Relaxed point defects in Bi2AsS2 (C2/m)

Each is one defect in a periodic cell, named by the atoms that it adds and removes. Nearby atoms may have rearranged, and its site needn't be the most stable one. Unless it was free, the lattice is the bulk crystal's, which may come from another functional.

S in place of one Bi atom (As10Bi19S21, charge -1), relaxed in r2SCAN+rVV10:
50
Lattice="10.8403 0 -0.073 5.4202 -10.1429 -0.0365 4.8734 0 -11.727" pbc="T T T"
As 16.907 -8.151 -11.751
As 11.448 -6.086 -11.701
As 16.868 -4.067 -11.747
As 11.499 -1.996 -11.7
Bi 17.477 -10.137 -9.897
Bi 11.861 -8.16 -9.857
Bi 17.357 -6.085 -9.9
Bi 11.94 -4.059 -9.868
Bi 6.434 -1.988 -9.841
S 14.904 -10.137 -9.011
S 9.385 -8.104 -8.999
S 14.844 -6.133 -9.048
S 9.411 -4.022 -9.023
S 14.804 -2.051 -9.04
Bi 9.302 -10.141 -7.08
Bi 14.751 -8.121 -7.138
Bi 9.335 -6.071 -7.108
Bi 14.751 -4.061 -7.148
Bi 9.335 -2.006 -7.126
S 11.859 -10.125 -6.904
S 11.875 -6.009 -6.902
S 6.441 -4.124 -6.876
S 17.294 -8.077 -6.841
S 11.874 -2.05 -6.813
S 9.305 -8.142 -5.026
S 14.703 -6.075 -5.007
S 9.276 -4.076 -4.989
S 3.918 -2.012 -4.987
S 9.393 -0.011 -4.988
Bi 11.87 -8.21 -4.705
Bi 6.407 -6.085 -4.699
Bi 11.817 -4.097 -4.73
Bi 6.476 -1.971 -4.688
Bi 11.929 -0.023 -4.639
S 6.561 -0.011 -2.919
S 6.285 -8.123 -2.79
S 11.665 -6.142 -2.84
S 6.275 -3.99 -2.807
S 11.715 -2.022 -2.804
Bi 14.572 -8.105 -2.121
Bi 9.149 -2.043 -2.067
Bi 9.146 -6.259 -2.025
Bi 3.763 -3.878 -2.011
S 3.852 -0.003 -1.369
As 14.911 -10.139 -0.231
As 4.171 -6.007 -0.203
As 9.58 -4.133 -0.218
As 9.605 -8.304 -0.09
As 4.182 -1.842 -0.047
As 1.06 0 -0.033

S in place of one Bi atom (As10Bi19S21, charge -3), loosely relaxed in r2SCAN+rVV10:
50
Lattice="10.8403 0 -0.073 5.4202 -10.1429 -0.0365 4.8734 0 -11.727" pbc="T T T"
As 16.965 -8.159 -11.673
As 11.47 -10.128 -11.616
As 11.512 -6.144 -11.621
As 11.56 -1.987 -11.551
Bi 17.348 -6.079 -9.893
Bi 6.638 -2.115 -9.87
Bi 11.915 -4.103 -9.77
Bi 11.713 -8.142 -9.669
Bi 17.375 -10.118 -9.579
S 9.215 -7.832 -9.063
S 14.92 -2.419 -9.103
S 14.684 -10.14 -9.007
S 14.828 -6.085 -8.961
S 9.413 -4.041 -8.923
S 14.587 -0.489 -8.543
Bi 14.602 -8.265 -7.077
Bi 9.232 -6.138 -7.072
S 17.213 -8.145 -6.953
Bi 14.697 -4.145 -6.997
Bi 9.229 -1.973 -7.029
S 11.791 -6.105 -6.851
S 11.802 -1.984 -6.94
S 11.969 -10.071 -6.722
S 6.404 -4.055 -6.732
Bi 17.544 -10.129 -5.038
S 9.504 -0.003 -5.001
S 9.215 -8.051 -4.876
S 14.716 -6.147 -4.869
S 9.281 -3.984 -4.925
Bi 11.726 -8.172 -4.792
S 3.792 -2.101 -4.814
Bi 6.306 -1.862 -4.792
Bi 11.806 -4.042 -4.657
Bi 6.438 -6.073 -4.623
S 11.749 -1.97 -2.888
S 11.691 -10.116 -2.812
S 6.375 -8.16 -2.836
S 11.702 -5.999 -2.813
S 6.392 -4.077 -2.791
Bi 14.685 -8.112 -2.128
Bi 9.227 -1.988 -2.101
Bi 9.173 -10.078 -1.956
Bi 9.193 -6.073 -2.029
Bi 3.867 -4.007 -2.049
As 15.031 -10.134 -0.223
As 4.229 -6.068 -0.19
As 9.648 -4.005 -0.221
As 9.677 -8.061 -0.106
As 12.066 -4.088 -0.095
As 4.269 -2.018 -0.117

S in place of one Bi atom (As10Bi19S21, charge -5), loosely relaxed in r2SCAN+rVV10:
50
Lattice="10.8403 0 -0.073 5.4202 -10.1429 -0.0365 4.8734 0 -11.727" pbc="T T T"
As 14.562 -8.106 -11.786
As 16.944 -4.231 -11.804
As 6.14 -0.002 -11.662
As 11.545 -6.148 -11.644
As 11.571 -2.027 -11.595
As 16.97 -8.162 -11.526
Bi 6.498 -2.14 -9.897
Bi 11.897 -4.126 -9.777
Bi 11.852 -8.165 -9.736
Bi 17.181 -6.08 -9.703
S 14.79 -2.252 -9.662
Bi 12.019 -0.067 -9.543
S 9.313 -8.006 -9.16
S 9.394 -4.058 -8.982
S 14.757 -6.061 -8.856
S 9.418 -0.008 -8.924
Bi 9.217 -6.195 -7.255
Bi 14.546 -3.002 -7.179
S 3.53 -0.432 -7.07
Bi 14.67 -8.152 -7.011
S 17.263 -8.147 -7.016
S 11.757 -6.117 -6.948
S 11.659 -2.076 -6.901
Bi 9.06 -1.844 -6.91
S 6.244 -3.733 -6.747
S 6.559 -0.079 -6.734
Bi 12.521 -0.066 -5.267
S 9.586 -0.027 -5.003
Bi 11.745 -8.178 -4.859
S 9.238 -7.974 -4.886
S 14.641 -6.119 -4.896
S 9.227 -4.069 -4.919
Bi 6.326 -5.979 -4.715
Bi 11.765 -4.106 -4.732
Bi 6.375 -1.847 -4.658
S 3.85 -2.117 -4.263
S 6.408 -8.042 -2.936
S 11.737 -6.112 -2.888
S 11.815 -2.101 -2.891
S 11.755 -9.965 -2.764
S 6.399 -4.143 -2.778
Bi 14.785 -8.09 -2.196
Bi 9.328 -2.049 -2.154
Bi 9.219 -6.18 -2.048
Bi 3.848 -4.098 -2.005
Bi 9.215 -10.106 -1.935
As 9.663 -4.105 -0.277
As 9.705 -0.006 -0.275
As 4.266 -6.156 -0.115
As 4.287 -2.059 -0.127

S in place of one Bi atom (As10Bi19S21, charge -4, atomic moments summing to 0.7 μB), loosely relaxed in r2SCAN+rVV10:
50
Lattice="10.8403 0 -0.073 5.4202 -10.1429 -0.0365 4.8734 0 -11.727" pbc="T T T"
As 16.973 -4.168 -11.759
As 11.53 -10.115 -11.691
As 16.942 -8.126 -11.592
As 11.52 -6.136 -11.63
As 11.519 -2.045 -11.599
Bi 6.489 -2.079 -9.87
Bi 11.823 -8.147 -9.722
Bi 17.211 -6.087 -9.721
Bi 11.808 -4.121 -9.74
S 14.708 -2.316 -9.643
Bi 11.96 -0.03 -9.649
S 9.298 -8.023 -9.113
S 14.818 -10.138 -8.986
S 9.331 -4.08 -8.953
S 14.77 -6.039 -8.878
Bi 9.227 -6.218 -7.202
S 3.683 -0.616 -7.208
S 17.284 -8.143 -7.066
Bi 14.609 -3.223 -7.106
Bi 14.684 -8.114 -7.042
S 11.692 -2.109 -6.968
S 11.768 -6.125 -6.915
Bi 9.094 -1.842 -6.926
S 6.301 -3.756 -6.76
S 6.571 -0.035 -6.642
Bi 12.477 -0.095 -5.374
S 9.654 -0.017 -5.045
S 9.26 -8.053 -4.871
S 14.673 -6.102 -4.943
S 9.224 -4.046 -4.926
Bi 11.777 -8.161 -4.801
Bi 6.363 -6.004 -4.694
Bi 11.753 -4.098 -4.701
Bi 6.405 -1.866 -4.618
S 3.865 -2.126 -4.324
S 6.417 -8.075 -2.952
S 11.819 -2.053 -2.907
S 11.717 -6.056 -2.819
S 6.385 -4.158 -2.766
S 11.753 -9.998 -2.74
Bi 14.79 -8.077 -2.207
Bi 9.345 -2.017 -2.122
Bi 9.199 -10.09 -1.963
Bi 9.205 -6.127 -1.994
Bi 3.828 -4.086 -2.016
As 15.096 -10.106 -0.309
As 9.688 -4.012 -0.171
As 9.657 -8.095 -0.07
As 4.245 -6.146 -0.134
As 4.24 -2.046 -0.14

S in place of one As atom (As9Bi20S21, charge -1), relaxed in r2SCAN+rVV10:
50
Lattice="10.8403 0 -0.073 5.4202 -10.1429 -0.0365 4.8734 0 -11.727" pbc="T T T"
As 16.911 -8.082 -11.803
As 11.5 -2.085 -11.756
As 11.487 -6.136 -11.692
As 16.911 -4.016 -11.709
S 6.391 -0.01 -11.338
Bi 12.174 -0.006 -10.078
Bi 17.414 -6.091 -9.907
Bi 12.003 -4.073 -9.869
Bi 12.105 -8.108 -9.778
Bi 6.66 -2.035 -9.724
S 14.916 -1.99 -9.063
S 9.527 -8.139 -9.038
S 14.892 -6.102 -9.035
S 9.466 -4.036 -9.004
S 9.466 -0.003 -9.004
Bi 9.297 -10.109 -7.167
Bi 14.767 -8.151 -7.179
Bi 14.737 -4.043 -7.17
Bi 9.351 -1.949 -7.158
Bi 9.315 -6.043 -7.123
S 17.298 -8.113 -6.866
S 11.855 -6.084 -6.851
S 11.843 -10.136 -6.844
S 6.443 -4.027 -6.827
S 11.884 -2.02 -6.827
S 14.692 -6.065 -5.084
S 14.711 -10.141 -5.029
S 9.269 -8.106 -5.013
S 9.271 -4.094 -5.025
S 3.849 -2.044 -4.984
Bi 11.804 -8.115 -4.715
Bi 6.379 -6.142 -4.659
Bi 11.8 -4.03 -4.701
Bi 6.383 -2.039 -4.691
Bi 11.84 -0.012 -4.68
S 11.649 -6.071 -2.851
S 11.605 -10.138 -2.845
S 6.225 -8.141 -2.779
S 6.216 -4.071 -2.827
S 11.626 -2.003 -2.811
Bi 14.458 -8.157 -2.027
Bi 9.124 -6.054 -2.001
Bi 3.71 -4.079 -1.965
Bi 9.034 -1.998 -2.018
Bi 3.688 -0.01 -1.866
As 9.617 -4.023 -0.156
As 9.533 -0.004 -0.199
As 9.608 -8.071 -0.146
As 4.193 -6.11 -0.123
As 4.204 -2.071 -0.088

As in place of one S atom (As21Bi40S39, charge -1), relaxed in r2SCAN+rVV10:
100
Lattice="-5.9669 -4.0572 -11.6539 -5.4202 -14.2001 0.0365 -10.2936 2.0286 11.7635" pbc="T T T"
Bi -9.774 -12.165 -9.633
S -12.283 -16.225 -8.859
S -6.864 -6.087 -8.901
Bi -12.352 -14.206 -6.969
Bi -12.391 -10.148 -6.965
Bi -6.937 -8.13 -7.017
Bi -6.944 -4.063 -6.993
S -9.808 -14.108 -6.803
S -4.393 -4.051 -6.769
S -15.244 -16.225 -6.663
S -9.838 -10.125 -6.713
S -9.824 -6.074 -6.709
S -12.367 -16.236 -4.851
S -6.97 -10.155 -4.883
S -6.94 -6.107 -4.906
S -12.381 -12.177 -4.836
S -12.383 -8.12 -4.831
S -12.373 -4.066 -4.825
Bi -9.825 -12.195 -4.605
Bi -9.825 -8.109 -4.586
Bi -9.809 -4.059 -4.565
Bi -4.381 -2.088 -4.551
Bi -15.24 -14.203 -4.543
Bi -4.377 -6.014 -4.544
S -9.928 -14.2 -2.695
S -15.35 -12.177 -2.657
S -9.928 -10.147 -2.706
S -15.331 -8.123 -2.662
S -4.509 -8.118 -2.736
S -9.93 -6.089 -2.683
S -9.937 -2.03 -2.687
As -4.326 -4.051 -2.558
Bi -1.604 -2.051 -1.954
Bi -12.463 -14.215 -1.876
Bi -7.04 -12.186 -1.922
Bi -12.464 -10.162 -1.884
Bi -7.044 -8.124 -1.912
Bi -12.473 -6.108 -1.878
Bi -6.996 -4.071 -1.936
Bi -17.9 -16.246 -1.843
Bi -17.894 -12.192 -1.847
As -6.631 -14.21 -0.051
As -6.627 -10.159 -0.056
As -6.648 -6.095 -0.051
As -17.474 -14.219 0.021
As -12.046 -12.185 -0.015
As -17.465 -10.181 0.028
As -12.054 -8.138 -0.013
As -17.467 -6.11 0.02
As -12.072 -4.076 -0.012
As -6.651 -2.044 -0.045
As -4.199 -10.126 0.138
As -4.214 -6.092 0.127
As -9.645 -4.043 0.147
As -4.219 -2.004 0.136
As -15.045 -14.205 0.198
As -9.616 -12.161 0.158
As -15.038 -10.148 0.195
As -9.624 -8.098 0.159
As -15.04 -6.086 0.207
As -15.044 -2.013 0.202
Bi -9.196 -10.13 2.017
Bi -9.208 -6.059 2.017
Bi -3.787 -4.052 1.978
Bi -9.216 -2.036 2.025
Bi -3.776 0.019 1.994
Bi -20.039 -14.187 2.106
Bi -14.619 -12.175 2.06
Bi -14.635 -8.122 2.072
Bi -14.62 -4.049 2.061
S -11.737 -14.198 2.847
S -11.733 -10.157 2.842
S -17.183 -8.158 2.84
S -6.354 -8.097 2.79
S -11.747 -6.095 2.848
S -6.325 -4.051 2.802
S -17.156 -12.195 2.88
S -11.751 -2.035 2.861
Bi -11.83 -12.186 4.739
Bi -11.834 -8.13 4.729
Bi -6.411 -2.029 4.699
Bi -17.275 -14.206 4.785
Bi -17.257 -10.154 4.754
Bi -11.863 -4.077 4.75
S -14.691 -6.185 4.902
S -14.698 -10.154 5.007
S -9.277 -8.118 4.976
S -9.296 -4.059 4.981
S -9.291 0.005 4.991
S -17.25 -12.177 6.902
S -11.829 -10.152 6.861
S -11.834 -6.11 6.86
S -11.822 -2.047 6.869
Bi -14.695 -12.157 7.143
Bi -14.706 -8.079 7.109
Bi -9.28 -6.094 7.098
Bi -9.265 -2.032 7.099
S -14.8 -10.126 9.024
S -9.359 -0.005 8.993
Bi -11.903 -4.09 9.816
